Relaxed structures: Pnma Ba3GeO(010) on Cmc21 Ca3Ti2O7(100)

1 cell of Ba3GeO(010) on 2 of Ca3Ti2O7(100), with [100] along [011]; the film is strained by +2.1% and +0.9% in the plane and −1.1% along its normal. The learned potential PET-MAD placed the film on the substrate, for up to three pairs of terminations. DFT then relaxed up to 6 Å on each side of the interface, with the rest of the substrate held and the rest of the film rigid, and the same atoms of each slab alone.

The interface (30 Ba, 24 Ca, 10 Ge, 66 O and 16 Ti atoms), relaxed in r2SCAN+rVV10:
146
Lattice="5.3996 5.4357 0 -5.3996 5.4357 0 0 0 60.48" pbc="T T F"
O 1.698 2.784 7.664
O -1.695 5.501 7.664
O 3.705 5.501 7.664
O 1.698 8.219 7.664
Ca -1.449 3.181 7.876
Ca -3.943 5.895 7.875
Ca 1.457 5.895 7.875
Ca -1.449 8.617 7.876
O -0.248 1.801 9.287
O 0.252 4.52 9.288
O -0.248 7.237 9.287
O 0.252 9.956 9.288
Ti 1.35 2.978 9.518
Ti -1.346 5.697 9.52
Ti 4.054 5.697 9.52
Ti 1.35 8.413 9.518
O -2.453 4.013 9.821
O 2.946 4.013 9.821
O -2.944 6.73 9.82
O 2.455 6.73 9.82
Ca -1.359 2.73 11.483
O 0.969 3.008 11.468
Ca -4.036 5.445 11.482
Ca 1.363 5.445 11.482
O -0.968 5.726 11.467
O 4.432 5.726 11.467
Ca -1.359 8.165 11.483
O 0.969 8.444 11.468
O -2.491 4.061 13.092
O 2.909 4.061 13.092
O -2.909 6.779 13.092
O 2.491 6.779 13.092
Ti 1.348 2.946 13.386
Ti -1.348 5.663 13.386
Ti 4.052 5.664 13.386
Ti 1.348 8.381 13.386
O -0.211 1.768 13.624
O 0.211 4.486 13.624
O -0.211 7.203 13.624
O 0.211 9.921 13.624
Ca -1.393 3.125 15.098
Ca -4.006 5.843 15.098
Ca 1.393 5.843 15.098
Ca -1.393 8.561 15.098
O 1.687 2.821 15.293
O -1.687 5.539 15.293
O 3.713 5.539 15.293
O 1.687 8.257 15.293
O -1.013 2.821 17.325
O -4.387 5.539 17.325
O 1.013 5.539 17.325
O -1.013 8.257 17.325
Ca 1.306 3.125 17.52
Ca -1.306 5.843 17.52
Ca 4.093 5.843 17.52
Ca 1.306 8.561 17.52
O -2.489 4.486 18.994
O 2.911 4.486 18.994
O -2.911 7.203 18.994
O 2.489 7.203 18.994
Ti -1.352 2.946 19.232
Ti -4.048 5.664 19.232
Ti 1.352 5.664 19.232
Ti -1.352 8.381 19.232
O -0.209 1.343 19.527
O 0.209 4.061 19.527
O -0.209 6.779 19.527
O 0.209 9.497 19.527
Ca 1.357 2.72 21.128
Ca 4.041 5.453 21.13
O -3.636 5.703 21.13
Ca 1.313 8.16 21.15
O -1.712 8.48 21.139
O -1.76 2.978 21.174
Ca -1.304 5.421 21.16
O 1.712 5.743 21.185
O -0.236 1.299 22.758
O 0.23 3.999 22.769
O -0.24 6.746 22.813
O 0.239 9.496 22.801
Ti -4.047 5.683 23.046
Ti -1.354 2.956 23.098
Ti 1.344 5.7 23.135
Ti -1.326 8.417 23.088
O -2.905 7.234 23.216
O 2.92 4.525 23.344
O -2.437 4.502 23.354
O 2.438 7.219 23.447
Ca 1.325 3.079 24.643
Ca 4.216 5.814 24.762
Ca -1.406 5.974 24.772
O -4.307 5.667 24.912
O -1.051 8.265 24.939
Ca 1.272 8.738 24.91
O -0.91 2.716 24.977
O 0.877 5.387 25.017
O 1.806 8.417 27.054
Ba -1.242 3.096 27.486
Ba 1.15 6.146 27.471
Ba 1.046 9.459 29.255
Ba 2.122 2.906 29.504
Ge 3.864 5.945 29.504
Ge -1.338 5.822 29.591
Ba -1.208 2.968 31.691
Ba 1.168 6.079 31.713
O 1.58 3.251 32.016
O 1.498 8.766 32.105
Ba -3.486 6.005 32.498
Ba -1.171 9.107 32.502
Ge 4.441 6.143 34.75
Ge -1.032 6.203 34.748
Ba 1.85 8.251 34.749
Ba 1.049 3.605 34.75
Ba -3.484 6.006 37.002
Ba -1.172 9.112 36.999
O 1.527 3.286 37.396
O 1.528 8.725 37.395
Ba -1.172 2.901 37.794
Ba 1.147 6.01 37.788
Ba 2.008 2.969 40.04
Ge -1.304 5.807 40.041
Ge 4.009 5.868 40.04
Ba 1.208 9.203 40.041
Ba -1.171 2.902 42.288
Ba 1.149 6.008 42.293
O 1.528 3.285 42.685
O 1.528 8.727 42.686
Ba -3.486 6.005 43.079
Ba -1.171 9.107 43.084
Ba 1.049 3.605 45.332
Ge 4.441 6.143 45.331
Ge -1.032 6.203 45.33
Ba 1.85 8.251 45.33
Ba -3.484 6.006 47.583
Ba -1.172 9.112 47.58
O 1.458 8.774 47.978
O 1.568 3.221 48.063
Ba -1.226 2.931 48.414
Ba 1.132 6.063 48.393
Ge -1.312 5.736 50.527
Ba 2.141 2.912 50.592
Ge 3.763 5.939 50.605
Ba 1.015 9.466 50.792
Ba -1.355 3.012 52.711
Ba 1.071 6.154 52.808
O 1.745 8.335 52.867

The strained slab of Pnma Ba3GeO(010) alone (30 Ba, 10 Ge and 10 O atoms), relaxed in r2SCAN+rVV10:
50
Lattice="5.3996 5.4357 0 -5.3996 5.4357 0 0 0 40.32" pbc="T T F"
O 1.793 8.383 7.293
Ba 1.082 6.213 7.384
Ba -1.318 3.065 7.472
Ba 1.046 9.487 9.408
Ba 2.133 2.954 9.621
Ge 3.796 6.006 9.581
Ge -1.275 5.787 9.659
Ba -1.196 3.001 11.793
Ba 1.179 6.113 11.813
O 1.605 3.276 12.129
O 1.501 8.817 12.225
Ba -3.461 6.051 12.618
Ba -1.146 9.153 12.623
Ba 1.074 3.65 14.871
Ge -1.007 6.248 14.869
Ge 4.466 6.188 14.87
Ba 1.875 8.296 14.869
Ba -3.459 6.051 17.122
Ba -1.147 9.158 17.119
O 1.553 3.332 17.516
O 1.553 8.771 17.516
Ba -1.147 2.946 17.915
Ba 1.172 6.055 17.909
Ba 2.033 3.015 20.161
Ge -1.278 5.853 20.162
Ge 4.034 5.913 20.161
Ba 1.234 9.248 20.161
Ba -1.146 2.947 22.409
Ba 1.174 6.053 22.413
O 1.553 3.331 22.806
O 1.553 8.772 22.806
Ba -3.461 6.051 23.2
Ba -1.146 9.153 23.204
Ba 1.074 3.65 25.453
Ge -1.007 6.248 25.45
Ge 4.466 6.188 25.452
Ba 1.875 8.296 25.451
Ba -3.459 6.051 27.704
Ba -1.147 9.158 27.701
O 1.483 8.819 28.098
O 1.593 3.266 28.183
Ba -1.201 2.976 28.534
Ba 1.157 6.108 28.513
Ge -1.287 5.781 30.648
Ba 2.166 2.958 30.713
Ge 3.788 5.984 30.726
Ba 1.04 9.511 30.912
Ba -1.33 3.057 32.831
Ba 1.096 6.199 32.928
O 1.77 8.38 32.988
